Relaxed structures: P42/mnm IrO2(100) on Pnma NiGe(101)

6 cells of IrO2(100) on 3 of NiGe(101), with [010] along [1-1-1]; the film is strained by −0.4% and −4.4% in the plane and +3.6% along its normal. The learned potential PET-MAD placed the film on the substrate, for up to three pairs of terminations. DFT then relaxed up to 6 Å on each side of the interface, with the rest of the substrate held and the rest of the film rigid, and the same atoms of each slab alone.

The interface (36 Ge, 36 Ir, 36 Ni and 72 O atoms), relaxed in r2SCAN+rVV10:
180
Lattice="3.4257 7.8502 0 -10.2771 0 0 0 0 38.4" pbc="T T F"
Ge -5.997 4.12 6.557
Ge -2.571 4.12 6.557
Ge 0.855 4.12 6.557
Ge -9.418 0.811 7.147
Ge -5.993 0.811 7.147
Ge -2.567 0.811 7.147
Ni -7.706 2.486 7.302
Ni -4.28 2.486 7.302
Ni -0.855 2.486 7.302
Ni -5.995 6.335 7.473
Ni -2.569 6.335 7.473
Ni 0.857 6.335 7.473
Ni -7.708 0.154 8.759
Ni -4.282 0.154 8.759
Ni -0.856 0.154 8.759
Ni -5.996 3.997 8.897
Ni -2.57 3.997 8.897
Ni 0.855 3.997 8.897
Ge -7.709 5.662 8.897
Ge -4.283 5.662 8.897
Ge -0.857 5.662 8.897
Ge -7.709 2.457 9.597
Ge -4.283 2.457 9.597
Ge -0.858 2.457 9.597
Ge -9.42 0.367 10.412
Ge -5.994 0.367 10.412
Ge -2.568 0.367 10.412
Ge -5.993 5.027 11.106
Ge -2.567 5.027 11.106
Ge 0.859 5.027 11.106
Ni -5.995 2.706 11.244
Ni -2.569 2.706 11.244
Ni 0.856 2.706 11.244
Ni -4.279 6.677 11.182
Ni -0.853 6.677 11.182
Ni 2.573 6.677 11.182
Ni -9.435 0.417 12.736
Ni -2.547 0.456 12.698
Ni -7.671 4.412 12.711
Ni -0.849 4.435 12.66
Ni -5.982 0.493 12.77
Ge -7.718 2.098 12.845
Ge -0.853 2.118 12.808
Ni -4.308 4.463 12.784
Ge -4.265 2.142 12.893
Ge -4.264 6.735 13.473
Ge 2.522 6.716 13.518
Ge -0.81 6.791 13.462
Ge 0.821 4.754 14.347
Ge -2.501 4.857 14.318
Ge -6.033 4.587 14.535
Ni -7.645 0.69 14.955
Ge 0.408 1.324 15.031
Ge -2.546 1.43 14.965
Ni -7.945 3.145 14.955
Ni -0.9 3.232 15.012
Ni -4.061 3.23 15.155
Ni -6.067 6.881 15.154
Ni 0.777 6.97 15.166
Ge -5.588 1.521 15.333
Ni -2.07 7.077 15.379
Ge -4.102 6.711 16.504
Ni -6.158 3.492 16.641
Ni -2.349 4.896 16.588
Ni -1.104 0.511 16.681
Ni 1.128 4.673 16.664
Ni -3.967 0.832 16.825
Ge -8.175 2.099 16.957
Ge -7.109 5.8 16.962
Ge -1.024 2.895 17.235
Ge -0.092 6.551 17.411
Ge -4.013 3.682 17.52
O -3.479 1.934 18.299
O -1.498 5.6 18.309
O -4.48 6.924 18.279
O -0.49 0.472 18.428
O -6.202 3.057 18.477
O 1.244 4.362 18.541
Ir -2.366 0.186 19.096
Ir -3.462 5.352 19.148
Ir -6.366 6.699 19.092
Ir -8.046 2.777 19.247
Ir -0.59 4.014 19.247
Ir -5.215 1.504 19.252
O -4.125 0.046 20.037
O -6.992 1.281 20.038
O -5.268 5.249 19.977
O 2.128 6.59 19.974
O 0.454 2.584 20.082
O -2.397 3.93 20.062
O -9.261 0.014 20.739
O -1.842 1.325 20.733
O -2.973 6.607 20.698
O -4.712 2.632 20.777
O -7.55 3.973 20.77
O -0.117 5.303 20.751
Ir -7.471 0.189 21.538
Ir -2.891 2.806 21.548
Ir -5.74 4.158 21.527
Ir 1.676 5.479 21.525
Ir -1.182 6.761 21.537
Ir -0.042 1.478 21.552
O -5.682 0.35 22.386
O -8.532 1.643 22.395
O -1.106 2.955 22.387
O -3.95 4.286 22.374
O -6.801 5.613 22.366
O 0.604 6.911 22.383
O -0.541 0.345 23.03
O -3.393 1.657 23.024
O -6.243 2.987 23.017
O 1.186 4.298 23.009
O -1.677 5.593 23.014
O -4.531 6.892 23.025
Ir -2.324 0.217 23.867
Ir -5.18 1.528 23.859
Ir -8.03 2.84 23.856
Ir -0.607 4.146 23.855
Ir -3.461 5.451 23.861
Ir -6.317 6.757 23.864
O -4.103 0.093 24.719
O -6.958 1.401 24.719
O 0.465 2.709 24.719
O -2.39 4.018 24.719
O -5.245 5.326 24.719
O 2.178 6.634 24.719
O -9.242 0.091 25.326
O -1.819 1.399 25.326
O -4.674 2.708 25.326
O -7.529 4.016 25.326
O -0.106 5.324 25.326
O -2.961 6.633 25.326
Ir -7.46 0.217 26.181
Ir -0.038 1.526 26.181
Ir -2.893 2.834 26.181
Ir -5.748 4.142 26.181
Ir 1.675 5.451 26.181
Ir -1.18 6.759 26.181
O -5.674 0.359 27.029
O -8.529 1.667 27.029
O -1.106 2.976 27.029
O -3.961 4.284 27.029
O -6.816 5.592 27.029
O 0.606 6.901 27.029
O -0.532 0.36 27.667
O -3.387 1.668 27.667
O -6.242 2.977 27.667
O 1.181 4.285 27.667
O -1.674 5.593 27.667
O -4.529 6.902 27.667
Ir -2.322 0.207 28.514
Ir -5.177 1.515 28.514
Ir -8.032 2.824 28.514
Ir -0.609 4.132 28.514
Ir -3.464 5.441 28.514
Ir -6.319 6.749 28.514
O -4.134 0.008 29.306
O -6.988 1.316 29.306
O 0.434 2.624 29.306
O -2.421 3.933 29.306
O -5.275 5.241 29.306
O 2.147 6.55 29.306
O -9.244 0.053 29.996
O -1.822 1.361 29.996
O -4.677 2.669 29.996
O -7.532 3.978 29.996
O -0.109 5.286 29.996
O -2.964 6.594 29.996
Ir -7.43 0.248 30.843
Ir -0.008 1.556 30.843
Ir -2.863 2.865 30.843
Ir -5.717 4.173 30.843
Ir 1.705 5.482 30.843
Ir -1.15 6.79 30.843
O -5.772 0.105 31.835
O -8.627 1.414 31.835
O -1.205 2.722 31.835
O -4.059 4.03 31.835
O -6.914 5.339 31.835
O 0.508 6.647 31.835

The strained slab of P42/mnm IrO2(100) alone (36 Ir and 72 O atoms), relaxed in r2SCAN+rVV10:
108
Lattice="3.4257 7.8502 0 -10.2771 0 0 0 0 26.88" pbc="T T F"
O -0.596 0.249 6.723
O -3.451 1.557 6.723
O -6.305 2.865 6.723
O 1.117 4.174 6.723
O -1.738 5.482 6.723
O -4.593 6.791 6.722
Ir -2.307 0.27 7.633
Ir -5.162 1.579 7.633
Ir -8.017 2.887 7.633
Ir -0.595 4.196 7.633
Ir -3.449 5.504 7.633
Ir -6.304 6.812 7.633
O -4.128 0.067 8.45
O -6.982 1.376 8.45
O 0.44 2.684 8.45
O -2.415 3.993 8.45
O -5.27 5.301 8.45
O 2.153 6.609 8.45
O -9.295 0.024 9.192
O -1.873 1.332 9.192
O -4.728 2.641 9.192
O -7.582 3.949 9.192
O -0.16 5.257 9.192
O -3.015 6.566 9.192
Ir -7.469 0.248 9.949
Ir -0.046 1.556 9.949
Ir -2.901 2.864 9.949
Ir -5.756 4.173 9.949
Ir 1.666 5.481 9.949
Ir -1.188 6.79 9.949
O -5.679 0.397 10.793
O -8.534 1.705 10.793
O -1.111 3.014 10.793
O -3.966 4.322 10.793
O -6.821 5.63 10.793
O 0.602 6.939 10.793
O -0.546 0.393 11.448
O -3.4 1.702 11.448
O -6.255 3.01 11.448
O 1.167 4.318 11.448
O -1.688 5.627 11.448
O -4.542 6.935 11.448
Ir -2.332 0.25 12.284
Ir -5.187 1.558 12.284
Ir -8.042 2.866 12.284
Ir -0.619 4.175 12.284
Ir -3.474 5.483 12.284
Ir -6.329 6.791 12.284
O -4.113 0.12 13.139
O -6.968 1.429 13.139
O 0.454 2.737 13.139
O -2.4 4.045 13.139
O -5.255 5.354 13.139
O 2.167 6.662 13.139
O -9.252 0.118 13.745
O -1.83 1.427 13.745
O -4.684 2.735 13.745
O -7.539 4.044 13.745
O -0.117 5.352 13.745
O -2.971 6.66 13.745
Ir -7.471 0.245 14.6
Ir -0.049 1.553 14.6
Ir -2.903 2.862 14.6
Ir -5.758 4.17 14.6
Ir 1.664 5.478 14.6
Ir -1.19 6.787 14.6
O -5.684 0.387 15.448
O -8.539 1.695 15.448
O -1.117 3.003 15.448
O -3.972 4.312 15.448
O -6.826 5.62 15.448
O 0.596 6.929 15.448
O -0.543 0.388 16.086
O -3.397 1.696 16.086
O -6.252 3.004 16.086
O 1.17 4.313 16.086
O -1.685 5.621 16.086
O -4.539 6.929 16.086
Ir -2.333 0.235 16.933
Ir -5.187 1.543 16.933
Ir -8.042 2.851 16.933
Ir -0.62 4.16 16.933
Ir -3.474 5.468 16.933
Ir -6.329 6.776 16.933
O -4.144 0.035 17.725
O -6.999 1.344 17.725
O 0.424 2.652 17.725
O -2.431 3.961 17.725
O -5.286 5.269 17.725
O 2.136 6.577 17.725
O -9.255 0.08 18.415
O -1.832 1.389 18.415
O -4.687 2.697 18.415
O -7.542 4.005 18.415
O -0.12 5.314 18.415
O -2.974 6.622 18.415
Ir -7.441 0.276 19.262
Ir -0.018 1.584 19.262
Ir -2.873 2.893 19.262
Ir -5.728 4.201 19.262
Ir 1.695 5.509 19.262
Ir -1.16 6.818 19.262
O -5.783 0.133 20.254
O -8.637 1.441 20.254
O -1.215 2.75 20.254
O -4.07 4.058 20.254
O -6.925 5.366 20.254
O 0.498 6.675 20.254

The interface (36 Ge, 36 Ir, 36 Ni and 72 O atoms), relaxed in r2SCAN+rVV10:
180
Lattice="3.4257 7.8502 0 -10.2771 0 0 0 0 38.4" pbc="T T F"
Ge -7.71 1.438 6.759
Ge -4.284 1.438 6.759
Ge -0.858 1.438 6.759
Ni -7.707 3.746 6.894
Ni -4.281 3.746 6.894
Ni -0.855 3.746 6.894
Ni -5.999 7.663 6.944
Ni -2.574 7.663 6.944
Ni 0.852 7.663 6.944
Ge -4.285 6.05 7.389
Ge -0.859 6.05 7.389
Ge 2.567 6.05 7.389
Ge -5.992 3.99 8.38
Ge -2.567 3.99 8.38
Ge 0.859 3.99 8.38
Ge -9.419 0.804 9.025
Ge -5.993 0.804 9.025
Ge -2.568 0.804 9.025
Ni -7.706 2.419 9.174
Ni -4.28 2.419 9.174
Ni -0.855 2.419 9.174
Ni -5.997 6.31 9.191
Ni -2.571 6.31 9.191
Ni 0.855 6.31 9.191
Ni -7.709 0.187 10.643
Ni -4.283 0.187 10.643
Ni -0.857 0.187 10.643
Ni -5.995 4.065 10.704
Ni -2.57 4.065 10.704
Ni 0.856 4.065 10.704
Ge -7.709 5.719 10.755
Ge -4.283 5.719 10.755
Ge -0.857 5.719 10.755
Ge -7.709 2.523 11.468
Ge -4.284 2.523 11.468
Ge -0.858 2.523 11.468
Ge -9.428 0.436 12.285
Ge -6.012 0.429 12.272
Ge -2.557 0.425 12.285
Ge -2.607 5.112 12.875
Ge -5.944 5.085 12.963
Ge 0.837 5.087 12.956
Ni -0.863 6.739 12.98
Ni -5.956 2.779 13.102
Ni -2.577 2.777 13.092
Ni 0.812 2.765 13.129
Ni 2.592 6.737 13.099
Ni -4.308 6.753 13.096
Ni -7.662 4.535 14.506
Ni -2.562 0.445 14.617
Ni -9.421 0.536 14.623
Ni -6.008 0.561 14.61
Ge -7.683 2.229 14.65
Ni -1.101 4.432 14.557
Ni -4.104 4.501 14.639
Ge -4.218 2.141 14.659
Ge -0.944 2.122 14.71
Ge -0.895 6.77 15.245
Ge -4.303 6.813 15.436
Ge 2.603 6.829 15.461
Ge 0.763 4.679 15.927
Ge -5.91 4.775 16.256
Ge -2.499 4.781 16.589
Ge -9.26 1.604 16.701
Ni -4.311 3.119 16.748
Ni -2.506 7.207 16.808
Ge -6.186 1.73 16.855
Ni -0.688 3.189 16.869
Ni -7.803 3.417 16.887
Ni 0.772 6.832 16.864
Ni -6.037 6.883 17.091
Ge -3.13 1.163 17.241
O -1.66 2.036 18.102
O -8.959 0.535 18.253
O 0.18 5.828 18.273
O -7.368 4.487 18.377
O -4.541 3.218 18.545
O -2.702 7.001 18.552
Ir -7.075 0.841 19.012
Ir 0.246 2.172 19.05
Ir -2.629 3.637 18.95
Ir -5.503 4.861 19.029
Ir 1.997 6.123 19.046
Ir -0.788 7.448 18.983
O -8.193 2.352 19.805
O -0.781 3.747 19.768
O -3.687 5.067 19.829
O 1.004 7.659 19.821
O -5.3 1.046 19.867
O -6.505 6.363 19.854
O -0.197 1.107 20.643
O -3.045 2.419 20.586
O -5.923 3.716 20.629
O 1.495 4.988 20.607
O -1.335 6.341 20.623
O -4.21 7.649 20.653
Ir -2.018 0.905 21.371
Ir -4.863 2.199 21.362
Ir -7.742 3.478 21.355
Ir -0.319 4.806 21.358
Ir -3.17 6.125 21.37
Ir -6.022 7.435 21.384
O -3.805 0.744 22.208
O -6.667 2.029 22.197
O 0.74 3.326 22.186
O -2.106 4.655 22.193
O -4.965 5.966 22.206
O 2.452 7.278 22.208
O -8.953 0.727 22.871
O -1.539 2.041 22.869
O -4.385 3.352 22.858
O -7.246 4.644 22.851
O 0.175 5.953 22.861
O -2.671 7.258 22.866
Ir -7.162 0.873 23.69
Ir 0.255 2.183 23.69
Ir -2.597 3.496 23.69
Ir -5.456 4.798 23.689
Ir 1.966 6.102 23.686
Ir -0.883 7.418 23.689
O -5.385 1.003 24.547
O -8.239 2.311 24.547
O -0.817 3.619 24.547
O -3.672 4.928 24.547
O -6.527 6.236 24.547
O 0.896 7.545 24.547
O -0.246 1.005 25.154
O -3.101 2.313 25.154
O -5.956 3.621 25.154
O 1.467 4.93 25.154
O -1.388 6.238 25.154
O -4.243 7.546 25.154
Ir -2.027 0.878 26.008
Ir -4.882 2.187 26.008
Ir -7.737 3.495 26.008
Ir -0.314 4.803 26.008
Ir -3.169 6.112 26.008
Ir -6.024 7.42 26.008
O -3.814 0.736 26.857
O -6.668 2.045 26.857
O 0.754 3.353 26.857
O -2.101 4.661 26.857
O -4.955 5.97 26.857
O 2.467 7.278 26.857
O -8.955 0.736 27.494
O -1.533 2.044 27.494
O -4.388 3.352 27.494
O -7.242 4.661 27.494
O 0.18 5.969 27.494
O -2.675 7.277 27.494
Ir -7.165 0.888 28.342
Ir 0.257 2.197 28.342
Ir -2.598 3.505 28.342
Ir -5.453 4.813 28.342
Ir 1.97 6.122 28.342
Ir -0.885 7.43 28.342
O -5.354 1.088 29.134
O -8.209 2.396 29.134
O -0.786 3.704 29.134
O -3.641 5.013 29.134
O -6.496 6.321 29.134
O 0.927 7.629 29.134
O -0.243 1.043 29.823
O -3.098 2.351 29.823
O -5.953 3.659 29.823
O 1.47 4.968 29.823
O -1.385 6.276 29.823
O -4.24 7.585 29.823
Ir -2.057 0.847 30.67
Ir -4.912 2.156 30.67
Ir -7.767 3.464 30.67
Ir -0.345 4.772 30.67
Ir -3.199 6.081 30.67
Ir -6.054 7.389 30.67
O -3.715 0.99 31.663
O -6.57 2.298 31.663
O 0.852 3.607 31.663
O -2.002 4.915 31.663
O -4.857 6.223 31.663
O 2.565 7.532 31.663
